Relaxed structures from a DFT study of these cases:
- (2,4-dimethylpentadienyl)(ethylcyclopentadienyl)ruthenium adsorbed on a full inhibitor layer of 3-hexyne (bound by hexyne → C6H9* + ½ H2; 3.2 per nm²) on bare Ru(0001)
- the reaction Ru(EtCp)(dmpd) → C14H19Ru* + H* (by C-H scission; Ru(EtCp)(dmpd) = (2,4-dimethylpentadienyl)(ethylcyclopentadienyl)ruthenium) at a full inhibitor layer of 3-hexyne (bound by hexyne → C6H9* + ½ H2; 3.2 per nm²) on bare Ru(0001)
- (2,4-dimethylpentadienyl)(ethylcyclopentadienyl)ruthenium adsorbed on a full inhibitor layer of 3-hexyne (bound by hexyne → C6H9* + ½ H2; 3.2 per nm²), less one molecule per cell, on bare Ru(0001)
- the reaction Ru(EtCp)(dmpd) → C14H19Ru* + H* (by C-H scission; Ru(EtCp)(dmpd) = (2,4-dimethylpentadienyl)(ethylcyclopentadienyl)ruthenium) at a full inhibitor layer of 3-hexyne (bound by hexyne → C6H9* + ½ H2; 3.2 per nm²), less one molecule per cell, on bare Ru(0001)

They can include metastable forms and reference structures, such as a clean host or a free molecule. Learned potentials proposed many of the starting structures, and made any amorphous part.

A slab (C30H45Ru100), relaxed in r2SCAN+rVV10 with the first 50 atoms held:
175
Lattice="13.485 0 0 -6.7425 11.6784 0 0 0 25" pbc="T T F"
Ru 0 1.557 6
Ru 2.697 1.557 6
Ru 5.394 1.557 6
Ru 8.091 1.557 6
Ru 10.788 1.557 6
Ru -1.349 3.893 6
Ru 1.348 3.893 6
Ru 4.045 3.893 6
Ru 6.742 3.893 6
Ru 9.439 3.893 6
Ru -2.697 6.229 6
Ru 0 6.229 6
Ru 2.697 6.229 6
Ru 5.394 6.229 6
Ru 8.091 6.229 6
Ru -4.046 8.564 6
Ru -1.349 8.564 6
Ru 1.348 8.564 6
Ru 4.045 8.564 6
Ru 6.742 8.564 6
Ru -5.394 10.9 6
Ru -2.697 10.9 6
Ru 0 10.9 6
Ru 2.697 10.9 6
Ru 5.394 10.9 6
Ru 1.348 0.779 8.126
Ru 4.045 0.779 8.126
Ru 6.742 0.779 8.126
Ru 9.439 0.779 8.126
Ru 12.136 0.779 8.126
Ru 0 3.114 8.126
Ru 2.697 3.114 8.126
Ru 5.394 3.114 8.126
Ru 8.091 3.114 8.126
Ru 10.788 3.114 8.126
Ru -1.349 5.45 8.126
Ru 1.348 5.45 8.126
Ru 4.045 5.45 8.126
Ru 6.742 5.45 8.126
Ru 9.439 5.45 8.126
Ru -2.697 7.786 8.126
Ru 0 7.786 8.126
Ru 2.697 7.786 8.126
Ru 5.394 7.786 8.126
Ru 8.091 7.786 8.126
Ru -4.046 10.121 8.126
Ru -1.349 10.121 8.126
Ru 1.348 10.121 8.126
Ru 4.045 10.121 8.126
Ru 6.742 10.121 8.126
Ru -0.011 1.552 10.239
Ru 10.792 1.561 10.232
Ru -1.352 3.888 10.237
Ru 1.34 3.902 10.202
Ru 4.044 3.878 10.225
Ru 9.439 3.905 10.234
Ru 0.001 6.24 10.247
Ru 2.7 6.21 10.237
Ru -4.045 8.558 10.213
Ru -1.34 8.57 10.234
Ru 1.357 8.569 10.237
Ru 4.039 8.56 10.235
Ru -2.701 10.897 10.247
Ru 0.011 10.907 10.235
Ru 2.698 10.918 10.249
Ru 5.397 10.893 10.24
Ru 2.701 1.569 10.252
Ru 5.407 1.573 10.254
Ru 8.092 1.56 10.251
Ru 6.73 3.878 10.254
Ru -2.694 6.243 10.261
Ru 5.385 6.209 10.269
Ru 8.097 6.236 10.267
Ru 6.742 8.572 10.254
Ru -5.388 10.882 10.252
Ru 4.006 0.749 12.279
Ru 1.365 0.756 12.274
Ru 9.472 0.822 12.35
Ru 2.692 3.075 12.321
Ru 8.072 3.133 12.333
Ru 10.745 3.201 12.342
Ru 1.323 5.444 12.269
Ru -1.311 5.465 12.286
Ru 6.749 5.484 12.299
Ru 2.663 7.725 12.347
Ru -2.623 7.759 12.345
Ru -0.002 7.779 12.348
Ru 5.437 7.776 12.287
Ru -1.344 10.124 12.262
Ru 1.311 10.142 12.35
Ru 6.725 10.152 12.289
Ru 6.782 0.73 12.389
Ru 12.144 0.731 12.384
Ru 0.031 3.143 12.366
Ru 4.038 5.509 12.385
Ru 9.475 5.511 12.359
Ru 8.004 7.751 12.385
Ru -4.031 10.141 12.367
Ru 4.062 10.112 12.394
Ru 5.41 3.113 12.719
C -1.286 2.265 13.801
C -4.103 8.501 13.787
C 2.665 9.187 13.809
C 10.891 1.754 13.873
C -3.946 7.097 13.919
C 1.35 8.659 13.903
C 4.216 4.192 14.037
C 6.472 1.987 14.082
C 3.568 2.967 14.114
C 7.126 3.205 14.138
C -0.268 2.962 14.514
C -4.075 9.756 14.501
C 3.721 9.809 14.542
H 5.321 0.274 14.576
C 6.312 0.721 14.642
C 4.272 5.487 14.586
H 7.282 9.933 14.705
H 5.256 5.908 14.78
H 5.101 8.154 14.818
H 0.522 2.337 14.924
H -1.459 4.715 14.875
H -1.326 8.069 14.891
H 2.775 1.232 15.036
H -3.136 9.975 15.012
H 3.435 10.741 15.019
H 9.418 0.825 15.105
H 7.248 5.109 15.09
H -0.897 9.757 15.103
C 10.26 1.507 15.223
H 9.63 5.371 15.18
H 2.237 5.488 15.249
C -5.296 10.253 15.233
C 3.362 2.107 15.332
C -0.626 4.173 15.338
C 9.715 6.454 15.28
C 0.773 8.39 15.289
H -5.321 11.345 15.287
C 7.316 4.051 15.362
H 0.211 4.871 15.418
H 3.057 7.038 15.428
C 4.702 9.017 15.366
C 3.186 5.963 15.508
H 0.901 7.327 15.508
C -0.694 8.748 15.468
H 1.062 11.076 15.514
H 9.819 2.456 15.551
H -2.736 6.637 15.594
H 4.329 1.721 15.671
H 8.359 3.915 15.672
H 5.546 9.64 15.657
C 7.145 0.221 15.797
H 11.846 0.176 15.866
H 7.737 7.051 15.962
H 1.383 8.934 16.022
H 7.76 1.02 16.21
H 1.797 3.349 16.222
C 11.232 0.981 16.276
H 5.363 3.901 16.289
C 8.758 6.98 16.346
H 4.238 8.643 16.289
H -5.359 9.865 16.259
H -0.93 3.898 16.358
C 2.696 2.81 16.517
C 6.408 3.744 16.547
H -0.979 8.695 16.523
H 11.908 1.765 16.616
H 3.417 5.729 16.555
H -0.25 11.534 16.595
H -4.43 7.976 16.674
H 6.521 2.712 16.881
H 3.372 3.525 16.984
H 10.691 0.597 17.144
H 8.753 6.324 17.22
H 2.419 2.07 17.271
H 6.651 4.399 17.387

A slab (C44H65Ru101, net moment 1 μB), relaxed in r2SCAN+rVV10 with the first 50 atoms held:
210
Lattice="13.485 0 0 -6.7425 11.6784 0 0 0 30" pbc="T T F"
Ru 0 1.557 6
Ru 2.697 1.557 6
Ru 5.394 1.557 6
Ru 8.091 1.557 6
Ru 10.788 1.557 6
Ru -1.349 3.893 6
Ru 1.348 3.893 6
Ru 4.045 3.893 6
Ru 6.742 3.893 6
Ru 9.439 3.893 6
Ru -2.697 6.229 6
Ru 0 6.229 6
Ru 2.697 6.229 6
Ru 5.394 6.229 6
Ru 8.091 6.229 6
Ru -4.046 8.564 6
Ru -1.349 8.564 6
Ru 1.348 8.564 6
Ru 4.045 8.564 6
Ru 6.742 8.564 6
Ru -5.394 10.9 6
Ru -2.697 10.9 6
Ru 0 10.9 6
Ru 2.697 10.9 6
Ru 5.394 10.9 6
Ru 1.348 0.779 8.126
Ru 4.045 0.779 8.126
Ru 6.742 0.779 8.126
Ru 9.439 0.779 8.126
Ru 12.136 0.779 8.126
Ru 0 3.114 8.126
Ru 2.697 3.114 8.126
Ru 5.394 3.114 8.126
Ru 8.091 3.114 8.126
Ru 10.788 3.114 8.126
Ru -1.349 5.45 8.126
Ru 1.348 5.45 8.126
Ru 4.045 5.45 8.126
Ru 6.742 5.45 8.126
Ru 9.439 5.45 8.126
Ru -2.697 7.786 8.126
Ru 0 7.786 8.126
Ru 2.697 7.786 8.126
Ru 5.394 7.786 8.126
Ru 8.091 7.786 8.126
Ru -4.046 10.121 8.126
Ru -1.349 10.121 8.126
Ru 1.348 10.121 8.126
Ru 4.045 10.121 8.126
Ru 6.742 10.121 8.126
Ru -0.011 1.551 10.24
Ru 10.791 1.561 10.231
Ru -1.354 3.887 10.236
Ru 1.343 3.901 10.199
Ru 4.045 3.878 10.224
Ru 9.44 3.903 10.235
Ru -0.001 6.24 10.248
Ru 2.703 6.211 10.231
Ru -4.044 8.56 10.213
Ru -1.338 8.573 10.229
Ru 1.356 8.571 10.231
Ru 4.038 8.56 10.238
Ru -2.701 10.899 10.245
Ru 0.01 10.908 10.233
Ru 2.702 10.921 10.246
Ru 5.398 10.892 10.236
Ru 2.703 1.57 10.254
Ru 5.407 1.574 10.254
Ru 8.093 1.561 10.25
Ru 6.73 3.878 10.255
Ru -2.697 6.242 10.251
Ru 5.386 6.209 10.268
Ru 8.093 6.235 10.263
Ru 6.741 8.573 10.252
Ru -5.388 10.883 10.253
Ru 1.366 0.758 12.273
Ru 4.006 0.751 12.281
Ru 9.471 0.82 12.347
Ru 2.694 3.08 12.323
Ru 8.072 3.132 12.333
Ru 10.748 3.211 12.345
Ru -1.336 5.45 12.304
Ru 1.338 5.43 12.283
Ru 6.748 5.485 12.3
Ru 2.673 7.736 12.343
Ru -2.644 7.769 12.33
Ru 5.439 7.775 12.288
Ru -1.342 10.121 12.259
Ru 1.314 10.148 12.337
Ru 6.724 10.152 12.286
Ru 6.779 0.733 12.385
Ru 12.14 0.729 12.381
Ru 0.032 3.131 12.364
Ru 4.035 5.51 12.384
Ru 9.477 5.513 12.354
Ru 0.005 7.802 12.378
Ru 8.005 7.754 12.385
Ru -4.029 10.146 12.367
Ru 4.066 10.115 12.396
Ru 5.412 3.116 12.719
H -0.017 6.237 13.368
C -1.258 2.219 13.811
C -4.115 8.516 13.787
C 2.685 9.18 13.814
C 10.894 1.775 13.872
C -3.946 7.113 13.912
C 1.35 8.712 13.911
C 4.208 4.19 14.037
C 6.479 1.99 14.078
C 3.574 2.959 14.116
C 7.131 3.208 14.136
C -0.237 2.902 14.526
C -4.083 9.77 14.503
C 3.738 9.805 14.547
H 5.33 0.279 14.581
C 6.323 0.723 14.636
C 4.253 5.486 14.587
H 7.274 9.963 14.696
H 5.235 5.91 14.789
H 5.123 8.152 14.814
H 0.574 2.276 14.892
H -1.338 8.121 14.906
H 2.8 1.215 15.04
H -1.455 4.61 14.998
H -0.906 9.818 15.031
H -3.143 9.987 15.014
H 3.446 10.731 15.032
H 9.406 0.839 15.076
H 7.241 5.111 15.084
C 10.25 1.514 15.212
H 9.648 5.389 15.182
H 2.211 5.487 15.236
C -5.304 10.284 15.223
C 3.379 2.097 15.334
C 9.69 6.475 15.277
C 0.762 8.462 15.294
H -5.323 11.377 15.264
C -0.593 4.072 15.407
C 7.318 4.054 15.36
H 3.033 7.035 15.427
C -0.707 8.828 15.449
C 4.72 9.01 15.368
H 9.81 2.461 15.548
H 0.23 4.787 15.482
C 3.159 5.959 15.503
H 0.885 7.4 15.526
H 1.126 11.113 15.464
H -2.783 6.705 15.637
H 4.352 1.719 15.666
H 8.362 3.928 15.67
H 5.561 9.632 15.669
C 7.173 0.216 15.776
H 11.834 0.179 15.853
H 7.66 6.988 15.861
H 1.367 9.012 16.028
H 7.751 1.024 16.223
H 1.814 3.327 16.242
C 11.207 0.969 16.271
H 5.365 3.905 16.289
C 8.668 6.984 16.286
H 4.253 8.625 16.285
H -5.375 9.914 16.255
H -0.84 3.749 16.428
C 2.715 2.788 16.527
C 6.41 3.745 16.545
H -0.997 8.821 16.503
H 11.871 1.748 16.644
H 3.381 5.72 16.551
H -4.58 8.004 16.577
H -0.208 11.47 16.554
H 6.52 2.711 16.875
H 3.391 3.499 17
H 10.652 0.56 17.119
H -0.903 6.254 17.21
H 8.668 6.372 17.191
H 2.442 2.04 17.276
H 6.655 4.395 17.388
H -3.1 9.505 17.472
H 0.389 7.304 18.036
H 4.811 0.695 18.084
C -0.519 6.721 18.108
H -2.757 5.44 18.43
C -3.339 9.556 18.526
H -0.626 10.257 18.503
H 8.102 8.655 18.638
H 6.362 1.054 18.854
C 5.398 0.561 18.996
H 8.504 5.239 19.074
C -4.543 9.113 19.138
C -1.195 6.602 19.346
C -1.163 10.754 19.318
C -2.446 5.882 19.374
C -2.476 10.077 19.539
H 4.87 1.07 19.805
Ru -2.813 7.954 20.043
C 8.716 5.314 20.142
H -0.545 10.642 20.213
H -0.021 8.106 20.305
C 10.075 5.899 20.415
C -0.808 7.38 20.504
C -4.434 9.349 20.535
H 8.649 4.31 20.571
H 7.937 5.919 20.61
C -3.163 9.957 20.794
H -5.184 9.115 21.276
H -0.683 6.887 21.459
C -3.151 6.573 21.653
H -2.8 10.304 21.75
H -2.261 6.366 22.23
H 9.453 6.727 22.272

A slab (C38H56Ru101), relaxed in r2SCAN+rVV10 with the first 50 atoms held:
195
Lattice="13.485 0 0 -6.7425 11.6784 0 0 0 30" pbc="T T F"
Ru 0 1.557 6
Ru 2.697 1.557 6
Ru 5.394 1.557 6
Ru 8.091 1.557 6
Ru 10.788 1.557 6
Ru -1.349 3.893 6
Ru 1.348 3.893 6
Ru 4.045 3.893 6
Ru 6.742 3.893 6
Ru 9.439 3.893 6
Ru -2.697 6.229 6
Ru 0 6.229 6
Ru 2.697 6.229 6
Ru 5.394 6.229 6
Ru 8.091 6.229 6
Ru -4.046 8.564 6
Ru -1.349 8.564 6
Ru 1.348 8.564 6
Ru 4.045 8.564 6
Ru 6.742 8.564 6
Ru -5.394 10.9 6
Ru -2.697 10.9 6
Ru 0 10.9 6
Ru 2.697 10.9 6
Ru 5.394 10.9 6
Ru 1.348 0.779 8.126
Ru 4.045 0.779 8.126
Ru 6.742 0.779 8.126
Ru 9.439 0.779 8.126
Ru 12.136 0.779 8.126
Ru 0 3.114 8.126
Ru 2.697 3.114 8.126
Ru 5.394 3.114 8.126
Ru 8.091 3.114 8.126
Ru 10.788 3.114 8.126
Ru -1.349 5.45 8.126
Ru 1.348 5.45 8.126
Ru 4.045 5.45 8.126
Ru 6.742 5.45 8.126
Ru 9.439 5.45 8.126
Ru -2.697 7.786 8.126
Ru 0 7.786 8.126
Ru 2.697 7.786 8.126
Ru 5.394 7.786 8.126
Ru 8.091 7.786 8.126
Ru -4.046 10.121 8.126
Ru -1.349 10.121 8.126
Ru 1.348 10.121 8.126
Ru 4.045 10.121 8.126
Ru 6.742 10.121 8.126
Ru 10.789 1.555 10.231
Ru -1.355 3.891 10.239
Ru 1.343 3.897 10.237
Ru 4.044 3.88 10.222
Ru 6.75 3.9 10.237
Ru 9.437 3.904 10.229
Ru 2.709 6.208 10.24
Ru -4.045 8.56 10.215
Ru -1.334 8.576 10.249
Ru 1.353 8.564 10.233
Ru 4.034 8.559 10.241
Ru 6.733 8.569 10.246
Ru -2.704 10.893 10.234
Ru -0.003 10.915 10.245
Ru 5.39 10.895 10.244
Ru -0.013 1.549 10.254
Ru 2.689 1.559 10.256
Ru 5.391 1.56 10.261
Ru 8.098 1.563 10.251
Ru -2.692 6.237 10.258
Ru -0.001 6.243 10.255
Ru 5.382 6.222 10.253
Ru 8.101 6.239 10.262
Ru -5.382 10.89 10.256
Ru 2.697 10.914 10.255
Ru 1.354 0.747 12.297
Ru 6.805 0.773 12.3
Ru 8.061 3.146 12.287
Ru 10.738 3.199 12.34
Ru -1.314 5.465 12.295
Ru 1.323 5.452 12.275
Ru 6.757 5.452 12.29
Ru 2.678 7.715 12.35
Ru 5.423 7.766 12.294
Ru 6.719 10.139 12.289
Ru -1.341 10.181 12.284
Ru 12.137 0.734 12.392
Ru 4.056 0.832 12.364
Ru 9.431 0.822 12.367
Ru 0.012 3.138 12.387
Ru 2.616 3.068 12.361
Ru 5.498 3.068 12.361
Ru 4.054 5.456 12.378
Ru 9.447 5.503 12.373
Ru -2.603 7.757 12.366
Ru -0.015 7.793 12.366
Ru 8.008 7.76 12.355
Ru -4.034 10.14 12.366
Ru 4.073 10.092 12.401
Ru 1.303 10.177 12.362
C 4.073 3.77 13.746
C 12.136 2.252 13.827
C -4.047 8.46 13.757
C 2.643 9.248 13.802
C 10.819 1.741 13.875
C 4.055 2.347 13.887
C -4.041 7.04 13.899
C 1.366 8.638 13.86
C -0.352 2.979 14.545
C 4.08 4.987 14.51
C -4.039 9.697 14.493
C 3.744 9.752 14.553
H 7.318 9.818 14.746
H -1.423 4.842 14.793
H 1.958 5.192 14.805
H 4.886 7.917 14.776
H 0.457 2.381 14.967
H 5.04 5.242 14.961
H -3.088 9.948 14.966
H 3.57 10.704 15.04
H 9.291 0.804 15.079
H -0.13 7.679 15.093
H 6.204 1.206 15.225
C 10.121 1.511 15.207
H 7.364 5.748 15.221
C 0.691 8.397 15.203
H -0.589 10.143 15.155
H 3.745 0.718 15.255
C 4.111 1.749 15.279
H 9.824 5.42 15.262
C 9.411 6.432 15.289
C -5.254 10.147 15.26
H -5.294 11.236 15.339
C -0.743 4.188 15.358
C 2.892 5.363 15.353
C 4.615 8.815 15.351
H 9.641 2.459 15.48
H 0.127 4.779 15.643
H 2.931 6.418 15.626
H 5.534 9.307 15.67
C 0.165 9.693 15.811
C 5.524 1.788 15.855
H 3.426 2.316 15.924
H 5.904 2.812 15.891
C 7.994 6.383 15.854
H -3.426 7.032 15.941
H 7.543 7.377 15.88
H 1.423 7.937 15.877
H 0.969 10.425 15.929
H 11.703 0.23 15.977
C 11.059 1.045 16.318
H -1.269 3.903 16.28
H 2.848 4.773 16.28
H 4.094 8.473 16.257
H -5.275 9.743 16.282
H 11.714 1.852 16.648
H -0.286 9.506 16.788
H 5.549 1.372 16.867
H 7.995 5.97 16.866
H 0.978 1.626 17.038
H 10.488 0.697 17.182
H -2.829 9.192 17.344
H 3.441 0.641 17.609
C 1.202 0.804 17.704
C 2.5 0.28 17.994
H -3.98 8.197 18.233
C -3.074 8.8 18.334
C 0.246 0.013 18.415
H 12.659 0.138 18.398
H -2.261 8.143 18.651
H 3.5 3.687 18.76
C -4.39 10.843 18.878
C -5.778 10.684 19.138
H -0.87 3.447 19.347
C -3.291 9.941 19.333
H 4.668 2.508 19.381
H -2.367 10.516 19.443
C 3.914 3.243 19.668
H 1.38 3.94 19.726
Ru 1.566 1.018 19.846
H 7.274 9.929 19.778
H 11.797 2.126 20.199
H 4.424 4.031 20.231
C -0.985 2.952 20.313
H -3.531 9.537 20.32
C 1.519 3.11 20.414
C 2.851 2.6 20.519
C 0.328 2.452 20.853
H -1.434 3.666 21.011
H 4.118 0.995 21.107
C 3.136 1.428 21.284
C 0.388 1.267 21.647
H 12.936 0.72 21.723
H 2.803 1.324 22.306
H 0.985 1.217 22.546

A slab (C38H56Ru101), relaxed in r2SCAN+rVV10 with the first 50 atoms held:
195
Lattice="13.485 0 0 -6.7425 11.6784 0 0 0 30" pbc="T T F"
Ru 0 1.557 6
Ru 2.697 1.557 6
Ru 5.394 1.557 6
Ru 8.091 1.557 6
Ru 10.788 1.557 6
Ru -1.349 3.893 6
Ru 1.348 3.893 6
Ru 4.045 3.893 6
Ru 6.742 3.893 6
Ru 9.439 3.893 6
Ru -2.697 6.229 6
Ru 0 6.229 6
Ru 2.697 6.229 6
Ru 5.394 6.229 6
Ru 8.091 6.229 6
Ru -4.046 8.564 6
Ru -1.349 8.564 6
Ru 1.348 8.564 6
Ru 4.045 8.564 6
Ru 6.742 8.564 6
Ru -5.394 10.9 6
Ru -2.697 10.9 6
Ru 0 10.9 6
Ru 2.697 10.9 6
Ru 5.394 10.9 6
Ru 1.348 0.779 8.126
Ru 4.045 0.779 8.126
Ru 6.742 0.779 8.126
Ru 9.439 0.779 8.126
Ru 12.136 0.779 8.126
Ru 0 3.114 8.126
Ru 2.697 3.114 8.126
Ru 5.394 3.114 8.126
Ru 8.091 3.114 8.126
Ru 10.788 3.114 8.126
Ru -1.349 5.45 8.126
Ru 1.348 5.45 8.126
Ru 4.045 5.45 8.126
Ru 6.742 5.45 8.126
Ru 9.439 5.45 8.126
Ru -2.697 7.786 8.126
Ru 0 7.786 8.126
Ru 2.697 7.786 8.126
Ru 5.394 7.786 8.126
Ru 8.091 7.786 8.126
Ru -4.046 10.121 8.126
Ru -1.349 10.121 8.126
Ru 1.348 10.121 8.126
Ru 4.045 10.121 8.126
Ru 6.742 10.121 8.126
Ru 10.788 1.554 10.23
Ru -1.354 3.891 10.239
Ru 1.347 3.895 10.242
Ru 4.043 3.88 10.222
Ru 6.752 3.901 10.233
Ru 9.436 3.905 10.226
Ru 2.709 6.208 10.239
Ru -4.045 8.561 10.216
Ru 1.352 8.564 10.232
Ru 4.034 8.559 10.241
Ru 6.734 8.568 10.245
Ru -2.706 10.893 10.237
Ru -0.003 10.915 10.246
Ru 5.39 10.896 10.245
Ru -0.011 1.547 10.254
Ru 2.689 1.559 10.257
Ru 5.391 1.56 10.26
Ru 8.099 1.564 10.252
Ru -2.692 6.236 10.257
Ru -0.001 6.242 10.256
Ru 5.382 6.223 10.251
Ru 8.102 6.24 10.262
Ru -1.334 8.576 10.252
Ru -5.383 10.891 10.256
Ru 2.696 10.915 10.255
Ru 1.354 0.747 12.299
Ru 6.805 0.774 12.298
Ru 8.064 3.148 12.286
Ru 10.735 3.194 12.335
Ru -1.314 5.465 12.295
Ru 1.325 5.453 12.275
Ru 6.757 5.451 12.288
Ru 2.677 7.718 12.347
Ru 5.425 7.766 12.293
Ru 6.719 10.14 12.288
Ru -1.342 10.183 12.284
Ru 12.141 0.731 12.39
Ru 4.06 0.832 12.365
Ru 9.432 0.822 12.371
Ru 0.011 3.138 12.382
Ru 2.618 3.065 12.372
Ru 5.489 3.072 12.351
Ru 4.056 5.453 12.374
Ru 9.444 5.504 12.371
Ru -2.6 7.754 12.365
Ru -0.013 7.792 12.366
Ru 8.014 7.763 12.353
Ru -4.038 10.14 12.372
Ru 4.072 10.09 12.401
Ru 1.303 10.179 12.362
C 12.122 2.276 13.815
C 4.062 3.765 13.755
C -4.022 8.454 13.754
C 2.639 9.249 13.802
C 10.821 1.725 13.875
C 4.096 2.344 13.901
C -4.058 7.034 13.903
C 1.362 8.641 13.86
C -0.377 3.015 14.536
C 4.085 4.992 14.504
C -4.004 9.687 14.498
C 3.747 9.739 14.551
H -1.51 4.843 14.733
H 1.963 5.14 14.814
H 4.831 7.871 14.755
H 7.366 9.726 14.846
H -3.043 9.938 14.95
H 6.316 1.156 15.017
H 0.413 2.423 14.998
H 5.045 5.239 14.96
H 3.588 10.69 15.046
H 9.323 0.793 15.12
H 7.393 5.57 15.133
H -0.139 7.686 15.089
H -0.586 10.16 15.123
C 10.157 1.499 15.226
C 0.68 8.406 15.201
H 3.851 0.721 15.298
C 4.247 1.742 15.289
C -0.792 4.241 15.31
C 2.895 5.409 15.325
H 9.858 5.471 15.318
C 9.361 6.444 15.301
C 4.615 8.785 15.33
C -5.202 10.104 15.312
H -5.294 11.192 15.36
H 9.689 2.449 15.512
H 2.892 6.488 15.482
H 0.059 4.879 15.55
H 5.563 9.247 15.602
C 5.709 1.729 15.728
H 7.379 7.227 15.746
H 6.119 2.742 15.761
C 7.921 6.279 15.782
C 0.147 9.704 15.798
H 11.757 0.216 15.941
H 1.408 7.952 15.884
H 0.951 10.43 15.94
H 3.652 2.327 16.003
H -3.572 7.106 15.982
C 11.129 1.03 16.309
H -1.281 3.971 16.257
H 2.899 4.928 16.311
H 4.122 8.474 16.263
H -5.155 9.716 16.34
H 11.8 1.831 16.624
H 5.818 1.27 16.713
H 7.895 5.896 16.805
H -0.332 9.518 16.763
H 1.568 3.385 16.91
H 1.955 0.72 16.979
H 10.587 0.678 17.189
H 6.179 10.461 17.552
C 1.411 1.301 17.707
C 1.211 2.71 17.672
H 4.617 4.353 17.85
H -2.032 11.615 18.275
H 5.159 2.241 18.59
C 6.161 10.377 18.64
H 3.45 5.37 18.718
C 0.471 3.074 18.829
C 4.311 4.71 18.836
C 0.791 0.781 18.883
H 6.092 9.318 18.898
H -5.186 10.478 18.904
H 5.256 10.875 18.995
H 0.173 4.077 19.099
H 5.128 5.314 19.246
C -6.075 11.016 19.249
C -2.176 11.468 19.348
Ru 2.361 2.174 19.529
C 4.541 2.297 19.481
H -2.911 10.676 19.494
C 0.2 1.891 19.584
C 3.986 3.578 19.774
H -1.231 11.114 19.773
C 4.126 1.052 20.041
H -6.101 10.916 20.338
H -0.38 1.829 20.492
C 3.045 3.757 20.834
H 2.515 4.706 20.815
C 3.212 1.009 21.138
H 2.787 0.028 21.339
H 3.25 3.408 21.836
H 3.379 1.591 22.033

A slab (C24H36Ru100), relaxed in r2SCAN+rVV10 with the first 50 atoms held:
160
Lattice="13.485 0 0 -6.7425 11.6784 0 0 0 25" pbc="T T F"
Ru 0 1.557 6
Ru 2.697 1.557 6
Ru 5.394 1.557 6
Ru 8.091 1.557 6
Ru 10.788 1.557 6
Ru -1.349 3.893 6
Ru 1.348 3.893 6
Ru 4.045 3.893 6
Ru 6.742 3.893 6
Ru 9.439 3.893 6
Ru -2.697 6.229 6
Ru 0 6.229 6
Ru 2.697 6.229 6
Ru 5.394 6.229 6
Ru 8.091 6.229 6
Ru -4.046 8.564 6
Ru -1.349 8.564 6
Ru 1.348 8.564 6
Ru 4.045 8.564 6
Ru 6.742 8.564 6
Ru -5.394 10.9 6
Ru -2.697 10.9 6
Ru 0 10.9 6
Ru 2.697 10.9 6
Ru 5.394 10.9 6
Ru 1.348 0.779 8.126
Ru 4.045 0.779 8.126
Ru 6.742 0.779 8.126
Ru 9.439 0.779 8.126
Ru 12.136 0.779 8.126
Ru 0 3.114 8.126
Ru 2.697 3.114 8.126
Ru 5.394 3.114 8.126
Ru 8.091 3.114 8.126
Ru 10.788 3.114 8.126
Ru -1.349 5.45 8.126
Ru 1.348 5.45 8.126
Ru 4.045 5.45 8.126
Ru 6.742 5.45 8.126
Ru 9.439 5.45 8.126
Ru -2.697 7.786 8.126
Ru 0 7.786 8.126
Ru 2.697 7.786 8.126
Ru 5.394 7.786 8.126
Ru 8.091 7.786 8.126
Ru -4.046 10.121 8.126
Ru -1.349 10.121 8.126
Ru 1.348 10.121 8.126
Ru 4.045 10.121 8.126
Ru 6.742 10.121 8.126
Ru 10.789 1.555 10.23
Ru -1.354 3.89 10.239
Ru 1.343 3.897 10.237
Ru 4.044 3.88 10.222
Ru 6.751 3.9 10.238
Ru 9.437 3.905 10.229
Ru 2.709 6.208 10.238
Ru -4.046 8.561 10.216
Ru 1.353 8.564 10.232
Ru 4.034 8.559 10.24
Ru 6.734 8.569 10.245
Ru -2.705 10.893 10.237
Ru -0.002 10.914 10.246
Ru 5.39 10.896 10.243
Ru -0.012 1.549 10.254
Ru 2.689 1.559 10.256
Ru 5.391 1.559 10.261
Ru 8.099 1.564 10.251
Ru -2.692 6.236 10.257
Ru -0.001 6.242 10.255
Ru 5.382 6.223 10.253
Ru 8.102 6.241 10.262
Ru -1.335 8.576 10.251
Ru -5.383 10.89 10.256
Ru 2.697 10.915 10.254
Ru 1.354 0.746 12.298
Ru 6.806 0.772 12.3
Ru 8.063 3.145 12.287
Ru 10.738 3.196 12.339
Ru -1.314 5.465 12.295
Ru 1.324 5.452 12.274
Ru 6.757 5.453 12.289
Ru 2.679 7.714 12.348
Ru 5.425 7.767 12.293
Ru 6.72 10.14 12.287
Ru -1.34 10.182 12.284
Ru 12.142 0.732 12.391
Ru 4.056 0.833 12.365
Ru 9.431 0.821 12.368
Ru 0.013 3.137 12.385
Ru 2.62 3.067 12.362
Ru 5.501 3.069 12.362
Ru 4.054 5.454 12.376
Ru 9.446 5.505 12.371
Ru -2.603 7.754 12.365
Ru -0.014 7.792 12.364
Ru 8.012 7.767 12.357
Ru -4.033 10.144 12.375
Ru 4.074 10.091 12.398
Ru 1.306 10.178 12.361
C 12.134 2.263 13.823
C 4.085 3.767 13.75
C -4.032 8.464 13.758
C 2.649 9.24 13.8
C 10.825 1.729 13.873
C 4.051 2.344 13.892
C -4.051 7.042 13.902
C 1.367 8.641 13.857
C -0.36 2.996 14.543
C 4.088 4.989 14.507
C -3.976 9.695 14.505
C 3.756 9.735 14.547
H 4.869 7.88 14.736
H -1.465 4.841 14.759
H 1.968 5.13 14.821
H -2.998 9.911 14.941
H 7.4 9.932 14.856
H 0.44 2.405 14.99
H 5.048 5.253 14.952
H 3.589 10.681 15.049
H 9.312 0.781 15.086
H 7.411 5.559 15.137
H -0.141 7.688 15.078
H -0.567 10.166 15.124
C 10.14 1.491 15.21
C 0.684 8.401 15.195
H 3.799 0.698 15.255
H 6.23 1.28 15.255
C 4.117 1.744 15.285
C -0.766 4.216 15.333
H 9.874 5.476 15.311
C 9.373 6.448 15.297
C 4.637 8.786 15.318
C 2.899 5.36 15.35
C -5.134 10.152 15.355
H 9.659 2.436 15.493
H -5.096 11.231 15.526
H 0.094 4.831 15.597
H 2.903 6.427 15.577
H 5.578 9.26 15.598
H 7.388 7.222 15.733
C 7.934 6.277 15.779
C 0.159 9.699 15.799
C 5.522 1.841 15.874
H 3.402 2.279 15.923
H 5.864 2.879 15.902
H 1.408 7.936 15.874
H 0.968 10.418 15.949
H 11.726 0.206 15.961
H -3.561 7.109 15.979
H 4.145 8.454 16.243
C 11.091 1.024 16.311
H -1.278 3.941 16.266
H 2.889 4.81 16.302
H -5.14 9.653 16.334
H 11.753 1.831 16.626
H 7.911 5.905 16.806
H -0.326 9.511 16.76
H 5.546 1.436 16.888
H 10.532 0.681 17.184
